Relaxed crystal structures

LiHf3Se6 (P-3m1), relaxed in rev-vdW-DF2:
{"group": "P-3m1", "cell": {"a": 3.716, "c": 18.938}, "sites": [["Li", "1a", 0, 0, 0], ["Hf", "1b", 0, 0, 0.5], ["Hf", "2c", 0, 0, 0.176], ["Se", "2d", "1/3", "2/3", 0.0868], ["Se", "2d", "1/3", "2/3", 0.4158], ["Se", "2d", "1/3", "2/3", 0.7415]]}

LiHf3S6 (P-3m1), relaxed in rev-vdW-DF2:
{"group": "P-3m1", "cell": {"a": 3.581, "c": 18.015}, "sites": [["Li", "1a", 0, 0, 0], ["Hf", "1b", 0, 0, 0.5], ["Hf", "2c", 0, 0, 0.1766], ["S", "2d", "1/3", "2/3", 0.0882], ["S", "2d", "1/3", "2/3", 0.4182], ["S", "2d", "1/3", "2/3", 0.7433]]}

LiHf3S6 (P-31m), relaxed in rev-vdW-DF2:
{"group": "P-31m", "cell": {"a": 6.186, "c": 6.193}, "sites": [["Li", "1b", 0, 0, 0.5], ["Hf", "1a", 0, 0, 0], ["Hf", "2c", "1/3", "2/3", 0], ["S", "6k", 0.3338, 0, 0.2435]]}

HfTaSe4 (C2/m), relaxed in rev-vdW-DF2:
{"group": "C2/m", "cell": {"a": 13.862, "b": 3.588, "c": 6.239, "beta": 116.46}, "sites": [["Hf", "2a", 0, 0, 0], ["Ta", "2d", 0, 0.5, 0.5], ["Se", "4i", 0.1308, 0, 0.791], ["Se", "4i", 0.3683, 0, 0.6957]]}

HfTeSe (P3m1), relaxed in rev-vdW-DF2:
{"group": "P3m1", "cell": {"a": 3.833, "c": 6.475}, "sites": [["Hf", "1a", 0, 0, 0], ["Te", "1b", "1/3", "2/3", 0.2874], ["Se", "1c", "2/3", "1/3", 0.7691]]}
